Relaxed point defects in CsScCdTe3 (Cmcm)

Each is one defect in a periodic cell, named by the atoms that it adds and removes. Nearby atoms may have rearranged, and its site needn't be the most stable one. Unless it was free, the lattice is the bulk crystal's, which may come from another functional.

One Te vacancy (Cd8Cs8Sc8Te23, charge +2), loosely relaxed in r2SCAN+rVV10:
47
Lattice="6.5455 8.3759 0 4.3637 0 11.481 10.9092 -8.3759 0" pbc="T T T"
Sc 4.272 -0.021 0.057
Te 6.549 -1.994 0.395
Te 15.246 -1.958 0.416
Te 8.704 6.337 0.423
Te 8.564 1.086 2.676
Te 13.22 1.125 2.714
Cs 10.873 4.165 2.808
Te 10.929 -7.282 2.878
Cs 13.141 -4.161 2.91
Cs 8.764 -4.109 2.908
Cd 6.484 -0.795 2.904
Cd 2.171 -0.712 2.866
Cd 15.328 -0.721 2.903
Te 4.361 1.051 2.855
Cs 6.526 4.219 2.872
Cd 10.894 -0.008 3.519
Te 6.5 -2.1 5.327
Te 10.932 -2.082 5.289
Te 15.322 -2.025 5.338
Te 8.726 6.361 5.303
Sc 17.495 0.008 5.717
Sc 4.349 -0.039 5.752
Sc 8.626 -0.179 5.915
Sc 13.185 -0.122 5.901
Te 13.106 -6.377 6.148
Te 6.582 1.915 6.116
Te 10.897 1.883 6.077
Te 15.245 1.959 6.144
Cs 15.369 -4.193 8.449
Cd 10.856 0.6 8.544
Cs 8.693 4.198 8.46
Cs 10.872 -4.263 8.599
Te 8.672 -1.16 8.646
Cd 6.54 0.713 8.609
Cd 15.304 0.666 8.574
Cd 19.716 0.727 8.588
Cs 13.081 4.093 8.586
Te 10.934 7.276 8.619
Te 13.097 -1.13 8.705
Te 17.519 -1.049 8.7
Te 10.726 2.09 10.922
Te 13.303 -6.201 10.993
Te 15.269 1.747 11.108
Te 6.559 2.017 11.052
Sc 12.745 0.233 11.387
Sc 17.82 0.277 11.382
Sc 4.442 -0.013 11.471

One Sc vacancy (Cd8Cs8Sc7Te24, charge -3), relaxed in r2SCAN+rVV10:
47
Lattice="6.5455 8.3759 0 4.3637 0 11.481 10.9092 -8.3759 0" pbc="T T T"
Sc 4.318 0.019 0.027
Te 15 -2.144 0.426
Te 6.59 -1.987 0.407
Te 10.835 -1.992 0.444
Te 8.978 6.252 0.411
Cd 15.371 -0.661 2.692
Cd 2.064 -0.611 2.658
Cs 6.523 4.287 2.699
Cs 8.724 -4.183 2.796
Cd 6.542 -0.673 2.839
Cd 10.898 -0.666 2.861
Te 4.365 1.092 2.892
Te 8.717 1.123 2.894
Te 13.095 1.076 2.917
Cs 10.974 4.208 2.901
Te 10.887 -7.208 3.039
Cs 13.053 -4.209 2.952
Te 15.281 -1.97 5.249
Te 8.694 6.397 5.168
Te 6.601 -2.033 5.251
Te 10.896 -2.002 5.292
Sc 13.122 -0.017 5.702
Sc 17.479 0.052 5.708
Sc 4.34 -0.051 5.765
Sc 8.696 0.016 5.773
Te 6.538 1.97 6.228
Te 10.922 2 6.185
Te 15.216 2.032 6.223
Te 13.125 -6.397 6.306
Te 10.93 7.207 8.434
Cs 8.767 4.209 8.522
Cs 10.844 -4.209 8.574
Te 8.723 -1.075 8.56
Te 13.102 -1.125 8.581
Te 17.454 -1.091 8.583
Cd 10.922 0.664 8.616
Cd 15.276 0.672 8.636
Cs 13.094 4.181 8.682
Cs 15.296 -4.288 8.774
Cd 19.756 0.612 8.817
Cd 6.447 0.66 8.785
Te 10.982 1.99 11.033
Te 12.84 -6.252 11.066
Te 15.228 1.984 11.069
Te 6.82 2.143 11.05
Sc 17.502 -0.02 11.448
Sc 13.09 -0.002 11.477

One interstitial Te atom (Cd8Cs8Sc8Te25, charge -2), loosely relaxed in r2SCAN+rVV10:
49
Lattice="6.5455 8.3759 0 4.3637 0 11.481 10.9092 -8.3759 0" pbc="T T T"
Sc 10.77 -7.968 0.082
Te 7.215 -1.813 0.102
Sc 4.328 -0.441 0.118
Te 8.048 6.602 0.1
Sc 8.878 0.371 0.317
Te 10.993 -1.807 0.365
Te 15.185 -1.748 0.352
Te 10.881 5.367 1.448
Cs 13.186 -4.079 2.713
Cd 6.279 -1.149 2.712
Cs 6.617 4.223 2.729
Cd 8.892 7.31 2.684
Cs 8.669 -4.12 2.793
Cd 15.303 -0.469 2.805
Te 4.364 1.002 2.812
Te 10.994 -7.146 2.88
Cd 10.897 -0.611 2.852
Te 13.032 1.221 2.861
Te 8.65 1.055 3.08
Cs 10.742 3.891 4.341
Te 15.389 -1.959 5.131
Te 10.918 -2.087 5.176
Te 8.582 6.557 5.33
Te 6.594 -1.955 5.367
Sc 13.148 -0.102 5.661
Sc 4.364 0.105 5.666
Sc 17.42 0.195 5.691
Sc 8.772 -0.086 5.844
Te 13.128 -6.207 6.098
Te 6.63 2.043 6.184
Te 15.177 2.059 6.171
Te 10.957 1.579 6.738
Te 13.29 -1.355 8.269
Cs 10.859 -4.171 8.448
Te 10.838 7.423 8.395
Te 17.481 -0.94 8.538
Cd 13.092 -7.515 8.561
Cs 15.476 -4.226 8.623
Cd 6.565 0.687 8.626
Cd 15.156 0.67 8.634
Te 8.625 -1.261 8.652
Cs 12.962 4.124 8.708
Cs 8.776 4.189 8.719
Cd 11.077 0.096 9.12
Te 15.324 2.182 10.947
Te 13 -6.088 10.954
Te 6.653 2.017 11.045
Te 10.883 1.982 11.136
Sc 17.431 0.191 11.433

One interstitial Cs atom (Cd8Cs9Sc8Te24, charge +1), loosely relaxed in r2SCAN+rVV10:
49
Lattice="6.5455 8.3759 0 4.3637 0 11.481 10.9092 -8.3759 0" pbc="T T T"
Sc 4.335 0.146 0.008
Te 8.492 6.724 0.261
Te 10.935 -2.108 0.405
Te 15.327 -1.952 0.368
Te 6.493 -1.964 0.487
Cs 10.317 4.048 1.104
Te 10.902 -7.202 2.806
Cs 8.716 -4.136 2.819
Cs 13.125 -4.132 2.831
Cd 10.902 -0.736 2.807
Cd 2.198 -0.623 2.807
Cd 15.262 -0.612 2.794
Te 13.023 1.106 2.756
Cd 6.572 -0.617 2.915
Te 8.806 1.13 2.903
Te 4.384 1.156 2.866
Cs 6.56 4.28 2.868
Cs 11.288 4.151 4.229
Te 15.31 -1.986 5.216
Te 10.896 -2.02 5.256
Te 8.762 6.493 5.26
Te 6.695 -1.766 5.446
Sc 13.089 -0.098 5.605
Sc 17.474 0.073 5.607
Sc 4.396 0.182 5.742
Sc 8.815 0.091 5.773
Te 15.197 1.971 6.023
Te 13.068 -6.28 6.102
Te 6.64 2.137 6.151
Te 11.015 1.772 6.544
Cd 15.239 0.24 8.161
Cs 10.764 -4.273 8.414
Te 17.588 -1.2 8.488
Cd 19.578 0.786 8.543
Te 10.908 7.456 8.547
Cs 15.315 -4.232 8.562
Te 13.043 -1.379 8.609
Cd 6.587 0.82 8.593
Cs 13.1 4.162 8.598
Te 8.664 -1.081 8.681
Cs 8.871 4.158 8.683
Cd 10.973 0.43 8.917
Te 15.311 1.586 10.542
Te 12.929 -6.257 10.977
Te 6.565 2.161 11.028
Te 11.048 2.011 11.157
Sc 15.138 -8.104 11.39
Sc 13.143 -0.157 11.428
Sc 17.489 -0.126 11.355

One interstitial Cd atom (Cd9Cs8Sc8Te24, charge +2), relaxed in r2SCAN+rVV10:
49
Lattice="6.5455 8.3759 0 4.3637 0 11.481 10.9092 -8.3759 0" pbc="T T T"
Sc 13.227 0.066 0.029
Sc 4.334 0.052 0.111
Te 15.266 -1.968 0.448
Te 10.927 -1.794 0.361
Te 6.657 -2.075 0.511
Te 8.616 6.286 0.584
Cs 13.088 -4.153 2.816
Te 8.652 1.038 2.844
Te 10.954 -7.346 2.86
Cs 8.85 -4.168 2.852
Cd 15.27 -0.691 2.915
Cd 10.942 -0.62 2.855
Te 4.353 1.037 2.908
Te 13.129 1.151 2.87
Cd 2.209 -0.754 3.037
Cd 6.478 -0.764 2.96
Cs 6.481 4.174 3.018
Cs 10.85 4.103 3.213
Te 10.945 -1.999 5.248
Te 6.57 -2.094 5.353
Te 15.26 -1.983 5.356
Te 8.698 6.331 5.457
Sc 8.709 -0.089 5.602
Sc 13.1 0.019 5.712
Sc 4.379 -0.09 5.842
Sc 17.453 0.01 5.76
Te 13.176 -6.423 6.101
Te 15.266 2.047 6.099
Te 6.574 1.873 6.235
Te 10.787 1.861 6.233
Cs 11.13 -4.21 8.294
Cs 12.843 4.044 8.382
Cs 15.366 -4.184 8.596
Te 13.16 -1.001 8.642
Cd 19.689 0.748 8.591
Cd 15.297 0.856 8.573
Te 8.71 -1.31 8.745
Te 17.447 -0.949 8.656
Cd 10.833 0.55 8.675
Cd 6.571 0.56 8.668
Cs 8.635 4.156 8.669
Te 10.879 7.246 8.694
Te 13.143 -6.27 11.028
Cd 8.708 -3.331 10.981
Te 15.292 2.216 11.037
Te 6.56 1.952 11.072
Te 10.857 1.995 11.062
Sc 13.06 0.096 11.42
Sc 15.191 -8.301 11.476

One interstitial Sc atom (Cd8Cs8Sc9Te24, charge +3), loosely relaxed in r2SCAN+rVV10:
49
Lattice="6.5455 8.3759 0 4.3637 0 11.481 10.9092 -8.3759 0" pbc="T T T"
Sc 13.207 0.017 0.036
Sc 17.306 0.081 0.026
Sc 4.356 0.177 0.152
Te 10.905 -1.848 0.367
Te 6.608 -2.051 0.528
Te 15.261 -2 0.455
Te 8.683 6.268 0.597
Cs 13.076 -4.172 2.842
Te 8.689 1.069 2.801
Te 10.927 -7.351 2.863
Cs 8.829 -4.177 2.856
Cd 10.947 -0.655 2.851
Cd 15.251 -0.714 2.921
Te 4.349 1.052 2.916
Te 13.111 1.133 2.855
Cd 6.501 -0.701 2.991
Cs 6.488 4.175 3.03
Cd 2.19 -0.719 3.067
Cs 10.879 4.113 3.285
Te 10.93 -1.984 5.267
Te 6.604 -2.078 5.359
Te 15.251 -1.989 5.368
Sc 8.717 -0.053 5.516
Te 8.694 6.316 5.456
Sc 13.105 0.019 5.696
Sc 17.442 -0.002 5.777
Sc 4.382 -0.118 5.894
Te 13.19 -6.452 6.11
Te 15.266 2.044 6.094
Te 10.778 1.843 6.238
Te 6.585 1.863 6.229
Cs 11.191 -4.245 8.225
Cs 12.812 4.029 8.332
Cs 15.351 -4.204 8.591
Cd 19.683 0.718 8.599
Cd 15.301 0.854 8.566
Te 13.173 -1.008 8.669
Te 17.429 -0.966 8.673
Cd 10.848 0.538 8.665
Cd 6.564 0.554 8.653
Cs 8.618 4.147 8.674
Te 10.884 7.225 8.724
Te 8.713 -1.361 8.787
Sc 8.726 -3.188 10.928
Te 13.098 -6.292 11.032
Te 10.889 1.994 11.048
Te 15.285 2.297 11.013
Te 6.522 1.926 11.068
Sc 13.162 0.131 11.406

Te in place of one Cd atom (Cd7Cs8Sc8Te25, charge +2), relaxed in r2SCAN+rVV10:
48
Lattice="6.5455 8.3759 0 4.3637 0 11.481 10.9092 -8.3759 0" pbc="T T T"
Sc 4.33 0.009 0.041
Te 6.512 -2.029 0.379
Te 10.9 -1.971 0.41
Te 15.265 -2.022 0.374
Te 8.73 6.375 0.428
Te 8.492 1.038 2.839
Te 10.891 -7.291 2.875
Cs 13.129 -4.207 2.857
Cs 8.737 -4.104 2.865
Cd 6.376 -0.898 2.881
Cd 15.406 -0.859 2.858
Cd 2.194 -0.664 2.864
Te 10.911 -0.522 2.872
Te 4.397 1.09 2.87
Te 13.3 1.074 2.9
Cs 10.867 4.138 2.871
Cs 6.553 4.259 2.858
Te 10.949 -1.987 5.319
Te 8.732 6.381 5.302
Te 6.539 -2.049 5.359
Te 15.289 -2.01 5.356
Sc 17.486 0.008 5.702
Sc 4.347 -0.017 5.765
Sc 13.223 0.063 5.844
Sc 8.611 0.015 5.881
Te 10.904 1.97 6.118
Te 13.083 -6.371 6.158
Te 6.533 2.012 6.159
Te 15.311 2.045 6.193
Cs 15.29 -4.241 8.553
Te 8.727 -1.102 8.593
Te 13.1 -1.084 8.609
Te 17.467 -1.08 8.627
Cd 6.55 0.708 8.616
Cd 10.889 0.713 8.583
Cd 15.295 0.724 8.634
Cd 19.662 0.712 8.602
Cs 8.735 4.171 8.568
Cs 13.079 4.156 8.634
Te 10.918 7.298 8.61
Cs 10.918 -4.249 8.687
Te 10.878 2.03 11.026
Te 13.138 -6.349 11.055
Te 6.554 2.008 11.053
Te 15.27 1.973 11.107
Sc 17.574 0.042 11.335
Sc 12.954 0.046 11.382
Sc 4.395 -0.018 11.453

Cs in place of one Cd atom (Cd7Cs9Sc8Te24, charge -1), loosely relaxed in r2SCAN+rVV10:
48
Lattice="6.5455 8.3759 0 4.3637 0 11.481 10.9092 -8.3759 0" pbc="T T T"
Sc 4.335 -0.049 0.006
Sc 17.376 0.023 0.007
Sc 8.744 0.079 0.008
Te 6.557 -2.03 0.371
Te 8.585 6.356 0.442
Te 15.14 -1.894 0.488
Te 10.996 -7.16 2.85
Cs 14.033 -4.767 2.812
Cs 8.663 -4.239 2.79
Cd 15.236 -0.379 2.843
Te 12.899 1.134 2.827
Cs 11.887 -2.251 2.855
Cd 6.906 -0.947 2.889
Te 4.556 0.599 2.924
Te 9.057 0.783 2.863
Cs 6.843 3.957 2.941
Cs 10.901 4.323 2.882
Cd 8.623 7.596 2.905
Te 15.142 -1.862 5.201
Te 6.576 -2.061 5.408
Te 8.605 6.359 5.373
Sc 8.729 0.069 5.663
Sc 17.363 0.079 5.715
Te 10.746 -1.817 5.844
Sc 4.357 -0.097 5.78
Sc 12.895 0.208 5.781
Te 13.085 -6.362 6.089
Te 15.219 2.142 6.119
Te 6.45 1.992 6.187
Te 10.73 2.229 6.203
Cs 15.185 -4.088 8.364
Te 17.416 -0.903 8.505
Te 13.008 -0.784 8.555
Cd 6.495 0.717 8.641
Cd 19.667 0.769 8.551
Cd 10.732 0.852 8.617
Cd 15.243 0.898 8.601
Cs 13.027 4.19 8.64
Te 10.861 7.288 8.641
Cs 10.958 -4.161 8.689
Cs 8.572 4.259 8.748
Te 8.646 -1.043 8.772
Te 13.085 -6.316 10.998
Te 15.227 2.206 11.047
Te 6.467 2.015 11.082
Te 10.806 2.057 11.134
Te 15.136 -1.846 11.322
Sc 17.3 0.153 11.423

Cd in place of one Cs atom (Cd9Cs7Sc8Te24, charge +1), loosely relaxed in r2SCAN+rVV10:
48
Lattice="6.5455 8.3759 0 4.3637 0 11.481 10.9092 -8.3759 0" pbc="T T T"
Sc 4.338 0.054 0.031
Te 6.493 -2.045 0.384
Te 10.904 -1.953 0.407
Te 15.293 -1.999 0.423
Te 8.756 6.4 0.44
Cd 10.81 2.4 2.113
Te 10.938 -7.247 2.878
Cs 8.637 -4.133 2.891
Cs 13.12 -4.129 2.867
Cd 6.172 -1.012 2.874
Cd 10.888 -0.822 2.914
Cd 15.446 -0.767 2.86
Cd 2.236 -0.691 2.882
Te 8.591 0.95 2.912
Te 4.397 1.135 2.887
Te 13.125 1.064 2.921
Cs 6.7 4.245 2.909
Te 15.278 -1.956 5.326
Te 8.771 6.427 5.334
Te 6.553 -1.976 5.375
Te 10.907 -2.023 5.365
Sc 17.513 0.053 5.685
Sc 13.042 0.007 5.799
Sc 4.382 0.055 5.774
Sc 8.721 0.006 5.865
Te 10.904 2.025 6.117
Te 13.101 -6.308 6.16
Te 6.567 2.049 6.188
Te 15.251 2.021 6.185
Cd 15.28 0.511 8.469
Cs 10.902 -4.217 8.578
Cs 15.29 -4.18 8.631
Te 13.025 -1.096 8.636
Te 17.533 -1.08 8.63
Te 8.734 -1.036 8.646
Cd 6.561 0.77 8.638
Cd 10.895 0.793 8.597
Cd 19.664 0.795 8.605
Cs 8.781 4.19 8.592
Cs 13.056 4.228 8.585
Te 10.921 7.372 8.64
Te 15.273 2.075 10.865
Te 13.093 -6.354 11.086
Te 10.943 2.016 11.074
Te 6.568 2.068 11.081
Sc 12.986 -0.066 11.441
Sc 17.535 -0.033 11.398
Sc 4.418 0.035 11.474

Sc in place of one Cs atom (Cd8Cs7Sc9Te24, charge +2), relaxed in r2SCAN+rVV10:
48
Lattice="6.5455 8.3759 0 4.3637 0 11.481 10.9092 -8.3759 0" pbc="T T T"
Sc 13.078 -0.105 0.042
Sc 17.339 0.005 0.024
Te 10.869 -2.112 0.412
Te 15.3 -2.096 0.401
Te 6.393 -2.043 0.641
Te 8.914 6.298 0.656
Te 10.648 -7.206 2.841
Cd 6.969 -0.328 2.816
Cs 13.079 -4.261 2.857
Cs 8.543 -4.211 2.867
Sc 4.415 -1.963 2.863
Cd 10.922 -0.849 2.863
Cd 15.163 -0.829 2.858
Te 4.344 0.914 2.861
Te 13.045 0.995 2.863
Te 9.079 1.301 2.906
Cs 6.611 4.123 2.857
Cd 8.32 7.849 2.94
Te 6.452 -1.992 5.069
Te 8.996 6.216 5.093
Te 10.87 -2.098 5.325
Te 15.301 -2.108 5.301
Sc 13.071 -0.114 5.713
Sc 8.866 0.05 5.684
Sc 17.291 -0.017 5.807
Sc 4.382 0.015 5.912
Te 13.043 -6.493 6.133
Te 6.574 1.946 6.149
Te 15.215 1.928 6.192
Te 10.99 1.971 6.179
Te 17.458 -1.203 8.533
Cs 10.904 -4.287 8.628
Cs 15.252 -4.303 8.584
Te 8.727 -1.152 8.575
Cd 6.558 0.647 8.599
Cd 10.937 0.631 8.593
Cd 15.277 0.59 8.627
Cd 19.617 0.592 8.596
Cs 8.747 4.085 8.589
Cs 13.109 4.113 8.649
Te 10.934 7.214 8.635
Te 13.081 -1.188 8.663
Te 13.049 -6.444 11.019
Te 15.335 1.936 11.043
Te 6.515 1.922 11.063
Te 10.95 1.911 11.07
Sc 8.719 0.021 11.285
Sc 13.224 -0.014 11.418
